Relaxed surfaces of Ti2ZnGa (P4/mmm)

Miller indices refer to the conventional cell with roughly a = 4.0 Å, c = 3.9 Å. A slab's termination, or an adsorbate's site, needn't be the most stable one. Unless it was free, the lattice is the bulk crystal's, which may come from another functional.

A (111) slab (8 Ga, 16 Ti and 8 Zn atoms), relaxed in RPBE:
32
Lattice="5.7385 0 0 0 9.6978 0 0 0 21.639" pbc="T T F"
Ga 0 1.355 7.21
Ga 2.869 6.203 7.21
Zn 2.869 1.366 7.306
Zn 0 6.215 7.306
Ti 1.432 3.817 7.432
Ti 4.307 3.817 7.432
Ti 1.437 8.666 7.432
Ti 4.301 8.666 7.432
Ti 1.435 2.154 9.668
Ti 4.304 2.154 9.668
Ga 0 4.575 9.668
Zn 2.869 4.584 9.669
Ti 1.435 7.003 9.668
Ti 4.304 7.003 9.668
Zn 0 9.433 9.669
Ga 2.869 9.424 9.668
Ti 1.435 0.508 11.971
Ti 4.304 0.508 11.971
Zn 0 2.927 11.97
Ga 2.869 2.936 11.971
Ti 1.435 5.357 11.971
Ti 4.304 5.357 11.971
Ga 0 7.785 11.971
Zn 2.869 7.776 11.97
Ti 1.437 3.694 14.207
Ti 4.301 3.694 14.207
Ti 1.432 8.543 14.207
Ti 4.307 8.543 14.207
Zn 2.869 1.296 14.333
Zn 0 6.145 14.333
Ga 0 1.308 14.429
Ga 2.869 6.156 14.429

A (111) slab with CO added as an adsorbate (1 C, 8 Ga, 1 O, 16 Ti and 8 Zn atoms), relaxed in RPBE with the first 16 atoms held:
34
Lattice="5.7385 0 0 0 9.6978 0 0 0 21.639" pbc="T T F"
Ga 0 1.355 5.96
Ga 2.869 6.203 5.96
Zn 2.869 1.366 6.056
Zn 0 6.215 6.056
Ti 1.432 3.817 6.182
Ti 4.307 3.817 6.182
Ti 1.437 8.666 6.182
Ti 4.301 8.666 6.182
Ti 1.435 2.154 8.418
Ti 4.304 2.154 8.418
Ga 0 4.575 8.418
Zn 2.869 4.584 8.419
Ti 1.435 7.003 8.418
Ti 4.304 7.003 8.418
Zn 0 9.433 8.419
Ga 2.869 9.424 8.418
Ti 1.44 0.525 10.706
Zn 0 2.927 10.696
Ga 2.879 2.922 10.698
Ti 1.436 5.355 10.705
Ti 4.294 5.353 10.706
Ti 4.314 0.504 10.757
Zn 2.876 7.77 10.752
Ga 5.712 7.779 10.75
Ti 1.461 3.664 12.933
Ti 4.289 3.664 12.93
Zn 0.008 6.069 13.026
Ti 1.346 8.502 13.021
Ga 0.028 1.336 13.109
Zn 2.866 1.276 13.073
Ga 2.841 6.095 13.149
Ti 4.265 8.467 13.18
C 0.128 8.521 14.572
O 4.787 8.537 15.201
